Relaxed structures: C2/m Ni3Sn4(100) on P212121 GeF2(100)

2 cells of Ni3Sn4(100) on 1 of GeF2(100), with [001] along [010]; the film is strained by −1.6% and −2.1% in the plane and +1.8% along its normal. The learned potential PET-MAD placed the film on the substrate, for up to three pairs of terminations. DFT then relaxed up to 6 Å on each side of the interface, with the rest of the substrate held and the rest of the film rigid, and the same atoms of each slab alone.

The interface (36 F, 18 Ge, 12 Ni and 16 Sn atoms), relaxed in r2SCAN+rVV10:
82
Lattice="5.0903 0 0 0 7.9519 0 0 0 46.08" pbc="T T F"
Ge 2.649 5.119 7.078
F 1.273 6.227 7.707
F 4.541 0.213 8.099
F 2.059 3.742 8.092
F 3.81 5.65 8.532
Ge 0.031 2.851 9.288
Ge 0.02 6.976 9.27
F 1.28 1.584 9.974
F 3.044 7.572 10.422
F 0.544 4.048 10.574
F 3.83 2.12 10.74
Ge 2.552 0.966 11.546
Ge 2.557 4.947 11.719
F 1.353 6.185 12.433
F 4.635 0.231 12.69
F 2.073 3.723 13.024
F 3.895 5.687 13.158
Ge 0.04 2.977 13.924
Ge 5.051 6.953 13.973
F 1.195 1.711 14.739
F 3.017 7.699 14.874
F 0.472 4.229 15.229
F 3.74 2.265 15.363
Ge 2.506 4.975 16.13
Ge 2.585 0.999 16.178
F 1.35 6.241 16.945
F 4.619 0.253 17.079
F 2.073 3.723 17.434
F 3.895 5.687 17.568
Ge 0.04 2.977 18.335
Ge 5.051 6.953 18.383
F 1.195 1.711 19.15
F 3.017 7.699 19.284
F 0.472 4.229 19.639
F 3.74 2.265 19.773
Ge 2.506 4.975 20.54
Ge 2.585 0.999 20.588
F 1.35 6.241 21.355
F 4.555 0.176 21.603
F 1.963 3.719 21.796
F 3.843 5.673 22.059
Ge 0.142 2.903 22.778
Ge 0.028 6.86 22.842
F 1.317 1.882 23.632
F 0.33 4.283 23.956
F 3.34 7.694 24.48
Ge 2.635 4.32 25.047
F 3.839 2.24 25.085
F 1.543 5.999 25.779
F 0.382 0.384 25.893
Ge 3.731 0.67 25.939
F 3.916 4.886 26.373
F 1.864 3.505 26.554
Ge 1.575 6.548 27.546
Ni 2.916 0.41 28.028
Ni 2.883 4.558 28.049
Sn 4.152 2.453 28.914
Sn 4.321 6.458 28.894
Sn 1.421 0.563 30.013
Sn 1.433 4.443 30.027
Ni 3.962 0.475 30.61
Ni 3.982 4.453 30.581
Ni 0.341 2.483 31.393
Ni 0.355 6.454 31.354
Sn 2.883 2.474 31.94
Sn 2.864 6.453 31.905
Sn 0.019 0.481 33.074
Sn 0.016 4.474 33.081
Ni 1.406 2.478 33.956
Ni 1.406 6.454 33.956
Sn 2.752 0.492 34.855
Sn 2.752 4.468 34.855
Sn 5.054 2.48 36.016
Sn 5.054 6.456 36.016
Ni 2.476 2.481 36.497
Ni 2.476 6.457 36.497
Ni 3.957 0.492 37.24
Ni 3.957 4.468 37.24
Sn 1.354 0.493 38.034
Sn 1.354 4.468 38.034
Sn 3.555 2.484 38.991
Sn 3.555 6.46 38.991

The slab of P212121 GeF2(100) alone (36 F and 18 Ge atoms), relaxed in r2SCAN+rVV10:
54
Lattice="5.0903 0 0 0 7.9519 0 0 0 33.6" pbc="T T F"
Ge 2.649 5.119 6.612
F 1.273 6.227 7.24
F 4.541 0.213 7.633
F 2.059 3.742 7.626
F 3.81 5.65 8.065
Ge 0.031 2.851 8.821
Ge 0.02 6.976 8.804
F 1.28 1.584 9.507
F 3.044 7.572 9.955
F 0.544 4.048 10.107
F 3.83 2.12 10.273
Ge 2.552 0.966 11.079
Ge 2.557 4.947 11.252
F 1.353 6.185 11.966
F 4.635 0.231 12.223
F 2.073 3.723 12.557
F 3.895 5.687 12.691
Ge 0.04 2.977 13.458
Ge 5.051 6.953 13.506
F 1.195 1.711 14.273
F 3.017 7.699 14.407
F 0.472 4.229 14.762
F 3.74 2.265 14.896
Ge 2.585 0.999 15.711
Ge 2.506 4.975 15.663
F 1.35 6.241 16.478
F 4.619 0.253 16.612
F 2.073 3.723 16.967
F 3.895 5.687 17.102
Ge 0.04 2.977 17.868
Ge 5.051 6.953 17.917
F 1.195 1.711 18.683
F 3.017 7.699 18.817
F 0.472 4.229 19.172
F 3.74 2.265 19.307
Ge 2.585 0.999 20.122
Ge 2.506 4.975 20.073
F 1.35 6.241 20.888
F 4.623 0.23 21.069
F 2.082 3.732 21.357
F 3.892 5.699 21.589
Ge 5.084 6.934 22.349
Ge 0.048 2.962 22.446
F 1.314 1.796 23.242
F 3.09 7.787 23.415
F 0.51 4.295 23.608
F 3.857 2.292 24.018
Ge 2.606 1.048 24.705
Ge 2.565 4.867 24.69
F 1.313 6.207 25.481
F 4.603 0.111 25.802
F 2.031 3.662 25.86
F 3.864 5.591 26.252
Ge 0.094 6.733 26.886

The strained slab of C2/m Ni3Sn4(100) alone (12 Ni and 16 Sn atoms), relaxed in r2SCAN+rVV10:
28
Lattice="5.0903 0 0 0 7.9519 0 0 0 24" pbc="T T F"
Ni 3.154 0.504 6.633
Ni 3.154 4.48 6.633
Sn 4.438 2.491 7.258
Sn 4.438 6.467 7.258
Sn 1.439 0.503 8.346
Sn 1.439 4.479 8.346
Ni 3.972 0.503 9.087
Ni 3.972 4.479 9.087
Ni 0.369 2.491 9.722
Ni 0.369 6.467 9.722
Sn 2.87 2.491 10.294
Sn 2.87 6.467 10.294
Sn 0.036 0.502 11.452
Sn 0.036 4.478 11.452
Ni 1.41 2.49 12.333
Ni 1.41 6.466 12.333
Sn 2.757 0.504 13.232
Sn 2.757 4.48 13.232
Sn 5.058 2.492 14.394
Sn 5.058 6.468 14.394
Ni 2.48 2.493 14.874
Ni 2.48 6.469 14.874
Ni 3.962 0.504 15.617
Ni 3.962 4.48 15.617
Sn 1.358 0.504 16.412
Sn 1.358 4.48 16.412
Sn 3.559 2.496 17.368
Sn 3.559 6.472 17.368

The interface (36 F, 18 Ge, 12 Ni and 16 Sn atoms), relaxed in r2SCAN+rVV10:
82
Lattice="5.0903 0 0 0 7.9519 0 0 0 46.08" pbc="T T F"
Ge 2.649 5.119 6.789
F 1.273 6.227 7.418
F 4.541 0.213 7.81
F 2.059 3.742 7.804
F 3.81 5.65 8.243
Ge 0.031 2.851 8.999
Ge 0.02 6.976 8.982
F 1.28 1.584 9.685
F 3.044 7.572 10.133
F 0.544 4.048 10.285
F 3.83 2.12 10.451
Ge 2.552 0.966 11.257
Ge 2.557 4.947 11.43
F 1.353 6.185 12.144
F 4.635 0.231 12.401
F 2.073 3.723 12.735
F 3.895 5.687 12.869
Ge 0.04 2.977 13.636
Ge 5.051 6.953 13.684
F 1.195 1.711 14.451
F 3.017 7.699 14.585
F 0.472 4.229 14.94
F 3.74 2.265 15.074
Ge 2.506 4.975 15.841
Ge 2.585 0.999 15.889
F 1.35 6.241 16.656
F 4.619 0.253 16.79
F 2.073 3.723 17.145
F 3.895 5.687 17.279
Ge 0.04 2.977 18.046
Ge 5.051 6.953 18.095
F 1.195 1.711 18.861
F 3.017 7.699 18.995
F 0.472 4.229 19.35
F 3.74 2.265 19.485
Ge 2.585 0.999 20.3
Ge 2.506 4.975 20.251
F 1.35 6.241 21.066
F 4.634 0.253 21.232
F 2.077 3.741 21.54
F 3.905 5.704 21.726
Ge 5.072 6.949 22.515
Ge 0.014 2.943 22.558
F 1.299 1.796 23.341
F 3.063 7.752 23.52
F 0.46 4.263 23.758
F 3.879 2.256 24.111
Ge 2.509 4.89 24.677
Ge 2.587 1.041 24.809
F 1.367 6.19 25.611
F 4.689 0.04 25.89
F 2.091 3.621 25.877
F 3.972 5.492 26.136
Ge 0.055 6.65 27.001
Sn 2.177 0.697 28.347
Sn 2.113 4.34 28.513
Ni 0.819 6.486 29.084
Ni 0.79 2.477 29.394
Sn 4.498 0.512 30.076
Sn 4.512 4.481 30.084
Sn 2.245 6.515 31.16
Sn 2.289 2.471 31.307
Ni 4.795 6.478 31.72
Ni 4.832 2.495 31.852
Ni 3.375 0.485 32.624
Ni 3.362 4.517 32.583
Sn 0.826 0.486 33.131
Sn 0.823 4.514 33.125
Sn 3.679 2.501 34.314
Sn 3.679 6.476 34.314
Ni 2.308 0.513 35.153
Ni 2.308 4.489 35.153
Sn 0.945 2.5 36.027
Sn 0.945 6.476 36.027
Sn 3.671 0.511 37.321
Sn 3.671 4.487 37.321
Ni 1.153 0.512 37.652
Ni 1.153 4.488 37.652
Ni 4.792 2.499 38.369
Ni 4.792 6.475 38.369
Sn 2.186 2.499 39.157
Sn 2.186 6.475 39.157

The strained slab of C2/m Ni3Sn4(100) alone (12 Ni and 16 Sn atoms), relaxed in r2SCAN+rVV10:
28
Lattice="5.0903 0 0 0 7.9519 0 0 0 24" pbc="T T F"
Sn 2.107 0.576 6.554
Sn 2.107 4.552 6.554
Ni 0.886 2.564 7.54
Ni 0.886 6.54 7.54
Sn 4.498 0.576 8.293
Sn 4.498 4.552 8.293
Sn 2.349 2.563 9.488
Sn 2.349 6.539 9.488
Ni 4.881 2.563 10.007
Ni 4.881 6.539 10.007
Ni 3.447 0.576 10.877
Ni 3.447 4.551 10.877
Sn 0.894 0.576 11.354
Sn 0.894 4.551 11.354
Sn 3.746 2.563 12.558
Sn 3.746 6.539 12.558
Ni 2.375 0.576 13.396
Ni 2.375 4.551 13.396
Sn 1.012 2.563 14.271
Sn 1.012 6.539 14.271
Sn 3.737 0.574 15.565
Sn 3.737 4.55 15.565
Ni 1.22 0.575 15.896
Ni 1.22 4.551 15.896
Ni 4.859 2.562 16.613
Ni 4.859 6.538 16.613
Sn 2.253 2.562 17.4
Sn 2.253 6.538 17.4

The strained slab of C2/m Ni3Sn4(100) alone (12 Ni and 16 Sn atoms), relaxed in r2SCAN+rVV10:
28
Lattice="5.0903 0 0 0 7.9519 0 0 0 24" pbc="T T F"
Sn 2.67 3.573 6.682
Sn 2.67 7.549 6.681
Ni 0.175 3.573 7.33
Ni 0.175 7.549 7.33
Ni 1.639 1.586 8.096
Ni 1.639 5.562 8.096
Sn 4.177 1.585 8.446
Sn 4.177 5.561 8.445
Sn 1.374 3.574 9.733
Sn 1.374 7.549 9.733
Ni 2.755 1.585 10.589
Ni 2.755 5.561 10.589
Sn 4.124 3.573 11.441
Sn 4.124 7.549 11.441
Sn 1.279 1.587 12.622
Sn 1.279 5.563 12.622
Ni 3.826 1.584 13.147
Ni 3.826 5.56 13.147
Ni 0.185 3.574 13.952
Ni 0.185 7.55 13.952
Sn 2.732 3.574 14.508
Sn 2.732 7.55 14.508
Sn 4.886 1.585 15.721
Sn 4.886 5.561 15.721
Ni 1.242 3.572 16.425
Ni 1.242 7.548 16.425
Sn 2.444 1.583 17.401
Sn 2.444 5.559 17.401
